Relaxed structures from a DFT study of these cases:
- a 2-atom Au cluster on TiN(111), with a full layer of NH in the places of the next N
- a single Au adatom on TiN(111), with a full layer of NH in the places of the next N
- a 3-atom Au cluster on TiN(111), with a full layer of NH in the places of the next N
- a 4-atom Au cluster on TiN(111), with a full layer of NH in the places of the next N
- a 5-atom Au cluster on TiN(111), with a full layer of NH in the places of the next N
- a 6-atom Au cluster on TiN(111), with a full layer of NH in the places of the next N

They can include metastable forms and reference structures, such as a clean host or a free molecule. Learned potentials proposed many of the starting structures, and made any amorphous part.

A slab (Au5H12N48O12Ti48), relaxed in PBEsol with the first 48 atoms held:
125
Lattice="10.3475 0 0 -5.1737 8.9612 0 0 0 28.9" pbc="T T F"
O 1.725 0 2
O 6.898 0 2
O -0.862 1.494 2
O 4.311 1.494 2
O 1.725 2.987 2
O 6.898 2.987 2
O -0.862 4.481 2
O 4.311 4.481 2
O -3.449 5.974 2
O 1.725 5.974 2
O -0.862 7.468 2
O 4.311 7.468 2
Ti 3.449 0 2.95
Ti 8.623 0 2.95
Ti 0.862 1.494 2.95
Ti 6.036 1.494 2.95
Ti -1.725 2.987 2.95
Ti 3.449 2.987 2.95
Ti 0.862 4.481 2.95
Ti 6.036 4.481 2.95
Ti -1.725 5.974 2.95
Ti 3.449 5.974 2.95
Ti -4.312 7.468 2.95
Ti 0.862 7.468 2.95
N 0 0 4.17
N 5.174 0 4.17
N 2.587 1.494 4.17
N 7.761 1.494 4.17
N 0 2.987 4.17
N 5.174 2.987 4.17
N -2.587 4.481 4.17
N 2.587 4.481 4.17
N 0 5.974 4.17
N 5.174 5.974 4.17
N -2.587 7.468 4.17
N 2.587 7.468 4.17
Ti 1.725 0 5.389
Ti 6.898 0 5.389
Ti -0.862 1.494 5.389
Ti 4.311 1.494 5.389
Ti 1.725 2.987 5.389
Ti 6.898 2.987 5.389
Ti -0.862 4.481 5.389
Ti 4.311 4.481 5.389
Ti -3.449 5.974 5.389
Ti 1.725 5.974 5.389
Ti -0.862 7.468 5.389
Ti 4.311 7.468 5.389
N 3.448 0.008 6.595
N 0.865 1.492 6.593
N 6.034 1.497 6.597
N 3.448 2.988 6.599
N 8.624 2.983 6.59
N 0.864 4.478 6.593
N 6.038 4.477 6.591
N -1.722 5.975 6.587
N 3.448 5.972 6.591
N -4.311 7.467 6.587
N 0.861 7.472 6.591
N 3.447 8.958 6.591
Ti 5.17 -0.001 7.799
Ti 2.587 1.504 7.819
Ti 7.764 1.491 7.795
Ti 0.002 2.978 7.797
Ti 5.166 2.993 7.815
Ti -2.575 4.475 7.79
Ti 2.587 4.484 7.807
Ti 0.006 5.979 7.795
Ti 5.174 5.97 7.788
Ti -2.584 7.472 7.781
Ti 2.577 7.464 7.803
Ti 5.174 8.956 7.791
N 1.729 0.006 9.007
N 4.295 1.512 9.039
N 9.483 1.495 9.014
N 1.729 2.981 9.028
N 6.902 2.985 9.01
N -0.862 4.473 9
N 4.304 4.473 9.027
N -3.445 5.973 8.989
N 1.724 5.973 9.015
N -0.857 7.472 9.011
N 4.312 7.47 8.992
N 1.723 8.956 9.013
Ti 6.035 1.48 10.232
Ti 0.814 4.458 10.177
Ti 6.043 4.492 10.235
Ti -1.726 5.979 10.199
Ti 3.49 5.992 10.199
Ti -4.3 7.472 10.203
Ti 3.462 8.956 10.237
Ti 0.836 1.479 10.264
Ti 3.43 2.996 10.327
Ti 8.603 2.993 10.259
Ti 0.878 7.448 10.268
Ti -1.728 8.95 10.252
N 2.574 1.476 11.322
N 7.755 1.488 11.296
N -0.016 2.989 11.301
N 5.214 2.979 11.287
N -2.586 4.493 11.291
N 0.008 5.96 11.311
N 5.197 5.988 11.265
N -2.582 7.461 11.28
N 2.601 7.461 11.307
N 0.004 8.954 11.303
N 5.169 8.951 11.296
N 2.568 4.541 11.434
H 1.866 5.161 11.903
H 2.534 1.431 12.348
H 7.789 1.464 12.32
H 0.008 3.033 12.326
H 5.343 3.002 12.31
H -2.587 4.659 12.328
H -0.223 5.946 12.32
H 5.207 6.069 12.306
H -2.662 7.324 12.315
H 2.731 7.46 12.328
H 5.206 8.732 12.345
H -0.009 8.945 12.328
Au 3.339 3.942 13.262
Au 5.662 7.664 14.137
Au -2.501 6.002 14.258
Au 5.408 5.089 14.581
Au 4.237 2.95 15.449

A slab (Au6H12N48O12Ti48), relaxed in r2SCAN+rVV10 with the first 48 atoms held:
126
Lattice="10.3475 0 0 -5.1737 8.9612 0 0 0 28.9" pbc="T T F"
O 1.725 0 2
O 6.898 0 2
O -0.862 1.494 2
O 4.311 1.494 2
O 1.725 2.987 2
O 6.898 2.987 2
O -0.862 4.481 2
O 4.311 4.481 2
O -3.449 5.974 2
O 1.725 5.974 2
O -0.862 7.468 2
O 4.311 7.468 2
Ti 3.449 0 2.95
Ti 8.623 0 2.95
Ti 0.862 1.494 2.95
Ti 6.036 1.494 2.95
Ti -1.725 2.987 2.95
Ti 3.449 2.987 2.95
Ti 0.862 4.481 2.95
Ti 6.036 4.481 2.95
Ti -1.725 5.974 2.95
Ti 3.449 5.974 2.95
Ti -4.312 7.468 2.95
Ti 0.862 7.468 2.95
N 0 0 4.17
N 5.174 0 4.17
N 2.587 1.494 4.17
N 7.761 1.494 4.17
N 0 2.987 4.17
N 5.174 2.987 4.17
N -2.587 4.481 4.17
N 2.587 4.481 4.17
N 0 5.974 4.17
N 5.174 5.974 4.17
N -2.587 7.468 4.17
N 2.587 7.468 4.17
Ti 1.725 0 5.389
Ti 6.898 0 5.389
Ti -0.862 1.494 5.389
Ti 4.311 1.494 5.389
Ti 1.725 2.987 5.389
Ti 6.898 2.987 5.389
Ti -0.862 4.481 5.389
Ti 4.311 4.481 5.389
Ti -3.449 5.974 5.389
Ti 1.725 5.974 5.389
Ti -0.862 7.468 5.389
Ti 4.311 7.468 5.389
N 3.447 0 6.604
N 8.624 0.002 6.604
N 0.862 1.494 6.606
N 6.037 1.496 6.604
N -1.724 2.989 6.605
N 3.45 2.986 6.605
N 0.863 4.479 6.604
N 6.036 4.481 6.608
N -1.727 5.974 6.605
N 3.45 5.973 6.605
N 0.862 7.468 6.602
N 6.034 7.468 6.605
Ti 0.002 0.002 7.82
Ti 5.173 0.001 7.811
Ti 2.584 1.495 7.82
Ti 7.761 1.498 7.818
Ti 0 2.985 7.82
Ti 5.172 2.988 7.824
Ti -2.586 4.479 7.823
Ti 2.591 4.477 7.819
Ti 0 5.973 7.812
Ti 5.176 5.976 7.824
Ti -2.591 7.466 7.819
Ti 2.588 7.469 7.811
N 1.723 0 9.045
N 6.898 0.002 9.033
N -0.861 1.496 9.045
N 4.311 1.497 9.041
N 1.726 2.986 9.045
N 6.899 2.989 9.05
N -0.865 4.479 9.042
N 4.312 4.479 9.05
N 1.726 5.974 9.033
N -0.864 7.467 9.033
N 4.314 7.466 9.042
N 6.897 5.974 9.05
Ti 3.451 0.006 10.272
Ti 0.863 1.494 10.295
Ti 6.04 1.493 10.283
Ti -1.723 2.983 10.299
Ti 3.444 2.988 10.3
Ti 0.857 4.479 10.273
Ti 6.036 4.481 10.298
Ti -1.726 5.978 10.284
Ti 3.446 5.973 10.284
Ti -4.308 7.473 10.3
Ti 0.863 7.468 10.273
Ti 3.454 8.958 10.272
N 2.59 1.494 11.348
N 7.759 1.488 11.341
N 0 2.99 11.348
N 5.174 2.983 11.35
N -2.583 4.484 11.35
N 2.583 4.485 11.342
N 0.001 5.98 11.314
N 5.17 5.977 11.35
N -2.581 7.47 11.342
N 2.582 7.466 11.315
N 0.005 8.958 11.314
N 5.172 8.96 11.348
H 0.027 5.975 12.341
H 2.57 7.49 12.341
H -0.011 8.938 12.341
H 10.29 0.016 12.373
H 2.605 1.437 12.373
H 7.766 1.412 12.362
H 5.171 2.938 12.366
H 0.037 3.026 12.373
H -2.544 4.5 12.366
H 2.515 4.518 12.362
H 5.135 6 12.366
H -2.518 7.512 12.362
Au 3.441 0.147 14.446
Au 0.77 4.466 14.446
Au 3.539 8.951 14.446
Au 6.081 0.131 14.527
Au 2.203 6.675 14.53
Au -0.538 6.761 14.524

A slab (Au6H12N48O12Ti48), relaxed in r2SCAN+rVV10 with the first 48 atoms held:
126
Lattice="10.3475 0 0 -5.1737 8.9612 0 0 0 28.9" pbc="T T F"
O 1.725 0 2
O 6.898 0 2
O -0.862 1.494 2
O 4.311 1.494 2
O 1.725 2.987 2
O 6.898 2.987 2
O -0.862 4.481 2
O 4.311 4.481 2
O -3.449 5.974 2
O 1.725 5.974 2
O -0.862 7.468 2
O 4.311 7.468 2
Ti 3.449 0 2.95
Ti 8.623 0 2.95
Ti 0.862 1.494 2.95
Ti 6.036 1.494 2.95
Ti -1.725 2.987 2.95
Ti 3.449 2.987 2.95
Ti 0.862 4.481 2.95
Ti 6.036 4.481 2.95
Ti -1.725 5.974 2.95
Ti 3.449 5.974 2.95
Ti -4.312 7.468 2.95
Ti 0.862 7.468 2.95
N 0 0 4.17
N 5.174 0 4.17
N 2.587 1.494 4.17
N 7.761 1.494 4.17
N 0 2.987 4.17
N 5.174 2.987 4.17
N -2.587 4.481 4.17
N 2.587 4.481 4.17
N 0 5.974 4.17
N 5.174 5.974 4.17
N -2.587 7.468 4.17
N 2.587 7.468 4.17
Ti 1.725 0 5.389
Ti 6.898 0 5.389
Ti -0.862 1.494 5.389
Ti 4.311 1.494 5.389
Ti 1.725 2.987 5.389
Ti 6.898 2.987 5.389
Ti -0.862 4.481 5.389
Ti 4.311 4.481 5.389
Ti -3.449 5.974 5.389
Ti 1.725 5.974 5.389
Ti -0.862 7.468 5.389
Ti 4.311 7.468 5.389
N 3.448 0.001 6.604
N 8.624 0.002 6.604
N 0.862 1.494 6.605
N 6.037 1.496 6.605
N -1.724 2.989 6.605
N 3.45 2.986 6.606
N 0.863 4.479 6.604
N 6.036 4.481 6.608
N -1.726 5.974 6.604
N 3.45 5.973 6.605
N 0.862 7.468 6.602
N 6.034 7.468 6.605
Ti 0.001 0.001 7.819
Ti 5.173 0.001 7.811
Ti 2.584 1.495 7.82
Ti 7.761 1.498 7.818
Ti 0.001 2.984 7.819
Ti 5.172 2.988 7.824
Ti -2.586 4.479 7.822
Ti 2.59 4.478 7.82
Ti 0 5.973 7.811
Ti 5.174 5.976 7.824
Ti -2.591 7.466 7.817
Ti 2.588 7.469 7.812
N 1.722 0 9.044
N 6.899 0.002 9.034
N -0.862 1.495 9.045
N 4.311 1.497 9.041
N 1.726 2.986 9.045
N 6.899 2.989 9.049
N -0.865 4.48 9.04
N 1.726 5.974 9.034
N 6.897 5.974 9.049
N -0.863 7.467 9.032
N 4.314 7.466 9.043
N 4.312 4.479 9.051
Ti 3.452 0.006 10.273
Ti 0.862 1.496 10.294
Ti 6.04 1.491 10.284
Ti -1.723 2.983 10.297
Ti 3.444 2.989 10.302
Ti 0.856 4.479 10.271
Ti 6.037 4.481 10.297
Ti -1.726 5.979 10.283
Ti 3.447 5.972 10.286
Ti -4.308 7.473 10.297
Ti 0.863 7.468 10.273
Ti 3.454 8.958 10.274
N 2.588 1.493 11.346
N 7.758 1.489 11.341
N -0.002 2.99 11.345
N 5.174 2.982 11.35
N -2.582 4.484 11.349
N 2.581 4.485 11.345
N 0 5.98 11.313
N 5.171 5.976 11.349
N -2.583 7.47 11.337
N 2.583 7.465 11.318
N 0.003 8.958 11.316
N 5.172 8.96 11.351
H 0.023 5.97 12.337
H 2.566 7.497 12.344
H -0.003 8.935 12.345
H 10.313 0.02 12.373
H 2.601 1.422 12.371
H 7.762 1.415 12.362
H 5.176 2.938 12.366
H 0.024 3.037 12.372
H -2.534 4.506 12.366
H 2.512 4.517 12.364
H 5.151 5.999 12.366
H -2.526 7.513 12.359
Au 0.425 4.425 14.439
Au 3.061 0.091 14.459
Au 1.838 6.647 14.511
Au -0.905 6.708 14.507
Au 3.155 8.936 14.471
Au 5.697 0.09 14.564

A slab (Au6H12N48O12Ti48), relaxed in r2SCAN+rVV10 with the first 48 atoms held:
126
Lattice="10.3475 0 0 -5.1737 8.9612 0 0 0 28.9" pbc="T T F"
O 1.725 0 2
O 6.898 0 2
O -0.862 1.494 2
O 4.311 1.494 2
O 1.725 2.987 2
O 6.898 2.987 2
O -0.862 4.481 2
O 4.311 4.481 2
O -3.449 5.974 2
O 1.725 5.974 2
O -0.862 7.468 2
O 4.311 7.468 2
Ti 3.449 0 2.95
Ti 8.623 0 2.95
Ti 0.862 1.494 2.95
Ti 6.036 1.494 2.95
Ti -1.725 2.987 2.95
Ti 3.449 2.987 2.95
Ti 0.862 4.481 2.95
Ti 6.036 4.481 2.95
Ti -1.725 5.974 2.95
Ti 3.449 5.974 2.95
Ti -4.312 7.468 2.95
Ti 0.862 7.468 2.95
N 0 0 4.17
N 5.174 0 4.17
N 2.587 1.494 4.17
N 7.761 1.494 4.17
N 0 2.987 4.17
N 5.174 2.987 4.17
N -2.587 4.481 4.17
N 2.587 4.481 4.17
N 0 5.974 4.17
N 5.174 5.974 4.17
N -2.587 7.468 4.17
N 2.587 7.468 4.17
Ti 1.725 0 5.389
Ti 6.898 0 5.389
Ti -0.862 1.494 5.389
Ti 4.311 1.494 5.389
Ti 1.725 2.987 5.389
Ti 6.898 2.987 5.389
Ti -0.862 4.481 5.389
Ti 4.311 4.481 5.389
Ti -3.449 5.974 5.389
Ti 1.725 5.974 5.389
Ti -0.862 7.468 5.389
Ti 4.311 7.468 5.389
N 3.452 0.002 6.603
N 0.862 1.492 6.606
N 6.036 1.494 6.602
N 3.446 2.993 6.607
N 8.623 2.982 6.604
N 0.861 4.478 6.607
N 6.033 4.484 6.605
N -1.722 5.974 6.602
N 3.446 5.977 6.61
N -4.309 7.469 6.606
N 0.865 7.467 6.607
N 3.45 8.957 6.608
Ti 5.178 0.005 7.817
Ti 2.585 1.492 7.815
Ti 7.756 1.489 7.821
Ti -0.001 2.978 7.824
Ti 5.174 2.983 7.808
Ti -2.581 4.482 7.804
Ti 2.582 4.489 7.834
Ti 0.003 5.972 7.824
Ti 5.165 5.98 7.826
Ti -2.572 7.47 7.815
Ti 2.586 7.465 7.839
Ti 5.172 8.96 7.831
N 1.729 0.004 9.042
N 6.899 0.001 9.047
N -0.86 1.493 9.049
N 4.312 1.493 9.039
N 1.723 2.984 9.046
N 6.9 2.983 9.031
N -0.862 4.478 9.042
N -3.442 5.973 9.023
N -0.861 7.467 9.041
N 4.298 4.5 9.051
N 1.731 5.974 9.063
N 4.303 7.465 9.062
Ti 0.825 7.451 10.243
Ti 8.649 0.02 10.272
Ti 0.875 1.501 10.304
Ti 6.037 1.479 10.285
Ti 3.456 2.99 10.27
Ti 8.624 2.981 10.275
Ti 0.858 4.489 10.286
Ti 6.039 4.465 10.25
Ti -1.734 5.962 10.287
Ti -4.305 7.474 10.262
Ti -1.726 8.955 10.28
Ti 3.438 5.996 10.356
N 0.018 0.003 11.342
N 2.599 1.496 11.349
N -0.002 2.987 11.349
N 5.177 2.988 11.313
N 2.578 4.458 11.345
N 7.752 4.474 11.325
N -0.015 5.969 11.347
N 5.224 5.961 11.296
N -2.589 7.464 11.335
N 7.755 1.495 11.352
N 0.002 8.959 11.357
N 2.568 7.516 11.482
H 1.993 8.109 12.091
H 5.195 2.978 12.338
H 5.422 5.901 12.299
H 5.085 0.052 12.374
H 2.645 1.504 12.365
H 7.731 1.569 12.368
H -0.029 3.007 12.364
H 2.599 4.359 12.364
H 7.723 4.471 12.351
H -0.03 5.995 12.366
H -2.598 7.404 12.358
H 5.181 8.89 12.358
Au 3.338 6.631 13.339
Au 4.105 4.404 14.511
Au 5.263 2.023 14.607
Au 6.867 4.083 14.6
Au -2.054 6.275 14.588
Au 5.678 6.593 14.56

A slab (Au6H12N48O12Ti48), relaxed in r2SCAN+rVV10 with the first 48 atoms held:
126
Lattice="10.3475 0 0 -5.1737 8.9612 0 0 0 28.9" pbc="T T F"
O 1.725 0 2
O 6.898 0 2
O -0.862 1.494 2
O 4.311 1.494 2
O 1.725 2.987 2
O 6.898 2.987 2
O -0.862 4.481 2
O 4.311 4.481 2
O -3.449 5.974 2
O 1.725 5.974 2
O -0.862 7.468 2
O 4.311 7.468 2
Ti 3.449 0 2.95
Ti 8.623 0 2.95
Ti 0.862 1.494 2.95
Ti 6.036 1.494 2.95
Ti -1.725 2.987 2.95
Ti 3.449 2.987 2.95
Ti 0.862 4.481 2.95
Ti 6.036 4.481 2.95
Ti -1.725 5.974 2.95
Ti 3.449 5.974 2.95
Ti -4.312 7.468 2.95
Ti 0.862 7.468 2.95
N 0 0 4.17
N 5.174 0 4.17
N 2.587 1.494 4.17
N 7.761 1.494 4.17
N 0 2.987 4.17
N 5.174 2.987 4.17
N -2.587 4.481 4.17
N 2.587 4.481 4.17
N 0 5.974 4.17
N 5.174 5.974 4.17
N -2.587 7.468 4.17
N 2.587 7.468 4.17
Ti 1.725 0 5.389
Ti 6.898 0 5.389
Ti -0.862 1.494 5.389
Ti 4.311 1.494 5.389
Ti 1.725 2.987 5.389
Ti 6.898 2.987 5.389
Ti -0.862 4.481 5.389
Ti 4.311 4.481 5.389
Ti -3.449 5.974 5.389
Ti 1.725 5.974 5.389
Ti -0.862 7.468 5.389
Ti 4.311 7.468 5.389
N 3.446 0.006 6.608
N 0.862 1.49 6.607
N 6.033 1.496 6.605
N -1.722 2.986 6.6
N 3.446 2.989 6.61
N 0.865 4.48 6.606
N 6.037 4.481 6.606
N -1.723 5.977 6.601
N 3.45 5.97 6.609
N 0.863 7.469 6.603
N 6.036 7.466 6.606
N 3.45 8.955 6.604
Ti 2.581 1.499 7.836
Ti 7.767 1.493 7.801
Ti 0.003 2.984 7.818
Ti 5.163 2.991 7.825
Ti -2.572 4.481 7.81
Ti 2.585 4.478 7.837
Ti 0.004 5.98 7.812
Ti 5.169 5.972 7.831
Ti -2.587 7.47 7.815
Ti 2.581 7.463 7.823
Ti -0.002 8.956 7.811
Ti 5.174 8.953 7.823
N -0.861 1.491 9.042
N 6.905 2.986 9.02
N -0.86 4.478 9.034
N -3.446 5.977 9.037
N 1.725 5.976 9.047
N -0.862 7.469 9.043
N 4.312 7.468 9.048
N 1.726 8.954 9.031
N 1.725 -0.001 9.052
N 4.296 1.507 9.052
N 1.731 2.984 9.061
N 4.301 4.479 9.065
Ti 6.042 1.473 10.241
Ti 0.822 4.465 10.227
Ti 3.455 0.005 10.29
Ti 0.858 1.505 10.293
Ti 3.441 3.005 10.348
Ti 8.611 2.974 10.282
Ti 6.043 4.486 10.265
Ti -1.728 5.969 10.265
Ti 3.47 5.991 10.287
Ti -4.299 7.479 10.297
Ti 0.859 7.45 10.29
Ti 3.448 8.954 10.278
N 10.345 0.001 11.349
N 7.752 1.486 11.324
N -0.016 2.988 11.346
N 5.224 2.971 11.29
N 7.759 4.475 11.32
N 5.197 5.982 11.335
N -2.58 7.463 11.348
N 0.004 8.959 11.328
N 2.586 1.484 11.363
N -0.001 5.964 11.354
N 2.581 7.471 11.353
N 2.576 4.529 11.478
H 1.879 4.967 12.096
H 5.426 2.855 12.286
H -2.569 4.465 12.347
H 5.244 0.036 12.351
H 10.305 0.02 12.364
H 2.6 1.452 12.382
H 7.724 1.486 12.352
H -0.068 3.021 12.362
H 5.222 5.917 12.354
H -0.124 5.972 12.368
H -2.557 7.429 12.364
H 2.553 7.523 12.372
Au 3.53 3.903 13.355
Au 4.758 1.898 14.531
Au 5.854 4.363 14.515
Au 7.529 2.164 14.623
Au -1.868 4.603 14.642
Au 1.207 8.78 14.602

A slab (Au6H12N48O12Ti48), relaxed in RPBE with the first 48 atoms held:
126
Lattice="10.3475 0 0 -5.1737 8.9612 0 0 0 28.9" pbc="T T F"
O 1.725 0 2
O 6.898 0 2
O -0.862 1.494 2
O 4.311 1.494 2
O 1.725 2.987 2
O 6.898 2.987 2
O -0.862 4.481 2
O 4.311 4.481 2
O -3.449 5.974 2
O 1.725 5.974 2
O -0.862 7.468 2
O 4.311 7.468 2
Ti 3.449 0 2.95
Ti 8.623 0 2.95
Ti 0.862 1.494 2.95
Ti 6.036 1.494 2.95
Ti -1.725 2.987 2.95
Ti 3.449 2.987 2.95
Ti 0.862 4.481 2.95
Ti 6.036 4.481 2.95
Ti -1.725 5.974 2.95
Ti 3.449 5.974 2.95
Ti -4.312 7.468 2.95
Ti 0.862 7.468 2.95
N 0 0 4.17
N 5.174 0 4.17
N 2.587 1.494 4.17
N 7.761 1.494 4.17
N 0 2.987 4.17
N 5.174 2.987 4.17
N -2.587 4.481 4.17
N 2.587 4.481 4.17
N 0 5.974 4.17
N 5.174 5.974 4.17
N -2.587 7.468 4.17
N 2.587 7.468 4.17
Ti 1.725 0 5.389
Ti 6.898 0 5.389
Ti -0.862 1.494 5.389
Ti 4.311 1.494 5.389
Ti 1.725 2.987 5.389
Ti 6.898 2.987 5.389
Ti -0.862 4.481 5.389
Ti 4.311 4.481 5.389
Ti -3.449 5.974 5.389
Ti 1.725 5.974 5.389
Ti -0.862 7.468 5.389
Ti 4.311 7.468 5.389
N 3.449 0 6.639
N 8.623 0 6.639
N 0.862 1.494 6.639
N 6.036 1.494 6.639
N -1.725 2.988 6.639
N 3.45 2.987 6.639
N 0.862 4.48 6.639
N 6.036 4.481 6.64
N -1.725 5.974 6.639
N 3.45 5.974 6.639
N -4.312 7.468 6.639
N 0.862 7.468 6.637
Ti 0.001 0 7.879
Ti 2.586 1.494 7.879
Ti 7.76 1.496 7.878
Ti 0 2.986 7.879
Ti 5.172 2.986 7.881
Ti -2.585 4.48 7.881
Ti 2.589 4.48 7.878
Ti 0 5.976 7.876
Ti 5.173 5.976 7.881
Ti -2.589 7.466 7.878
Ti 2.585 7.467 7.876
Ti 0.001 8.96 7.875
N 1.724 0 9.121
N 6.898 0 9.118
N -0.862 1.494 9.121
N 4.312 1.494 9.12
N 1.725 2.986 9.121
N 6.899 2.987 9.123
N -0.863 4.481 9.12
N 4.311 4.48 9.123
N -3.45 5.975 9.123
N 1.725 5.974 9.118
N -0.862 7.467 9.118
N 4.312 7.467 9.12
Ti 3.453 0.003 10.366
Ti 0.862 1.494 10.381
Ti 6.037 1.491 10.377
Ti 3.445 2.991 10.386
Ti 8.621 2.981 10.386
Ti 0.857 4.482 10.366
Ti 6.036 4.481 10.379
Ti -1.723 5.976 10.378
Ti 3.446 5.975 10.378
Ti -4.306 7.47 10.386
Ti 0.862 7.468 10.377
Ti 3.45 8.956 10.366
N 0.002 -0.001 11.467
N 5.175 0 11.463
N 2.587 1.496 11.467
N 7.76 1.492 11.466
N -0.002 2.986 11.467
N 5.173 2.987 11.468
N -2.587 4.48 11.468
N 2.586 4.482 11.466
N 0 5.975 11.464
N 5.174 5.975 11.468
N -2.585 7.468 11.466
N 2.586 7.467 11.464
H 10.321 0.004 12.488
H 2.598 1.468 12.488
H 7.763 1.453 12.487
H 0.014 3.006 12.488
H 5.176 2.971 12.488
H -2.575 4.488 12.488
H 2.551 4.499 12.487
H 0.015 5.982 12.486
H 5.16 5.98 12.489
H -2.553 7.491 12.487
H 2.573 7.477 12.486
H -0.001 8.947 12.485
Au 3.306 0.064 15.498
Au 5.982 0.21 15.484
Au 8.664 0.216 15.496
Au 0.942 4.461 15.5
Au -0.522 6.706 15.487
Au 2.278 6.786 15.484

A slab (Au6H12N48O12Ti48), relaxed in PBEsol with the first 48 atoms held:
126
Lattice="10.3475 0 0 -5.1737 8.9612 0 0 0 28.9" pbc="T T F"
O 1.725 0 2
O 6.898 0 2
O -0.862 1.494 2
O 4.311 1.494 2
O 1.725 2.987 2
O 6.898 2.987 2
O -0.862 4.481 2
O 4.311 4.481 2
O -3.449 5.974 2
O 1.725 5.974 2
O -0.862 7.468 2
O 4.311 7.468 2
Ti 3.449 0 2.95
Ti 8.623 0 2.95
Ti 0.862 1.494 2.95
Ti 6.036 1.494 2.95
Ti -1.725 2.987 2.95
Ti 3.449 2.987 2.95
Ti 0.862 4.481 2.95
Ti 6.036 4.481 2.95
Ti -1.725 5.974 2.95
Ti 3.449 5.974 2.95
Ti -4.312 7.468 2.95
Ti 0.862 7.468 2.95
N 0 0 4.17
N 5.174 0 4.17
N 2.587 1.494 4.17
N 7.761 1.494 4.17
N 0 2.987 4.17
N 5.174 2.987 4.17
N -2.587 4.481 4.17
N 2.587 4.481 4.17
N 0 5.974 4.17
N 5.174 5.974 4.17
N -2.587 7.468 4.17
N 2.587 7.468 4.17
Ti 1.725 0 5.389
Ti 6.898 0 5.389
Ti -0.862 1.494 5.389
Ti 4.311 1.494 5.389
Ti 1.725 2.987 5.389
Ti 6.898 2.987 5.389
Ti -0.862 4.481 5.389
Ti 4.311 4.481 5.389
Ti -3.449 5.974 5.389
Ti 1.725 5.974 5.389
Ti -0.862 7.468 5.389
Ti 4.311 7.468 5.389
N 3.447 0.001 6.591
N 8.624 0.002 6.591
N 0.862 1.494 6.592
N 6.037 1.496 6.591
N -1.724 2.989 6.592
N 3.45 2.986 6.592
N 0.863 4.479 6.591
N 6.036 4.481 6.594
N -1.727 5.974 6.591
N 3.451 5.973 6.591
N 0.862 7.468 6.589
N 6.034 7.468 6.592
Ti 0.003 0.002 7.799
Ti 5.173 0.002 7.79
Ti 2.584 1.495 7.799
Ti 7.762 1.498 7.797
Ti 0 2.984 7.799
Ti 5.172 2.988 7.802
Ti -2.586 4.479 7.802
Ti 2.59 4.477 7.798
Ti 0 5.973 7.79
Ti 5.176 5.976 7.802
Ti -2.591 7.467 7.797
Ti 2.588 7.468 7.79
N 1.723 0.001 9.014
N 6.898 0.001 9.001
N -0.861 1.495 9.014
N 4.312 1.498 9.01
N 1.725 2.986 9.014
N 6.9 2.988 9.017
N -0.866 4.479 9.01
N 4.312 4.479 9.018
N -3.451 5.975 9.018
N 1.726 5.974 9.001
N -0.863 7.467 9.001
N 4.315 7.466 9.01
Ti 3.453 0.007 10.227
Ti 6.041 1.492 10.237
Ti 0.856 4.48 10.228
Ti -1.725 5.979 10.238
Ti 3.445 5.973 10.238
Ti 0.862 7.468 10.229
Ti 3.453 8.956 10.227
Ti 0.863 1.494 10.252
Ti -1.722 2.981 10.254
Ti 3.443 2.988 10.255
Ti 6.036 4.481 10.251
Ti -4.307 7.474 10.255
N 2.591 1.493 11.307
N 7.759 1.488 11.298
N -0.001 2.991 11.307
N 5.174 2.983 11.304
N -2.584 4.483 11.304
N 2.582 4.486 11.299
N -0.001 5.98 11.275
N 5.17 5.976 11.304
N -2.58 7.47 11.299
N 2.582 7.465 11.275
N 0.006 8.959 11.274
N 5.171 8.96 11.307
H 10.272 0.016 12.342
H 2.614 1.422 12.342
H 7.766 1.396 12.328
H 5.172 2.935 12.329
H 0.046 3.042 12.342
H -2.542 4.502 12.328
H 2.501 4.525 12.328
H 0.026 5.979 12.313
H 5.133 6.001 12.328
H -2.505 7.52 12.328
H 2.567 7.487 12.314
H -0.007 8.938 12.313
Au 3.447 0.129 14.406
Au 0.782 4.479 14.408
Au 3.521 8.955 14.407
Au 6.074 0.12 14.497
Au 2.198 6.687 14.5
Au -0.525 6.759 14.494
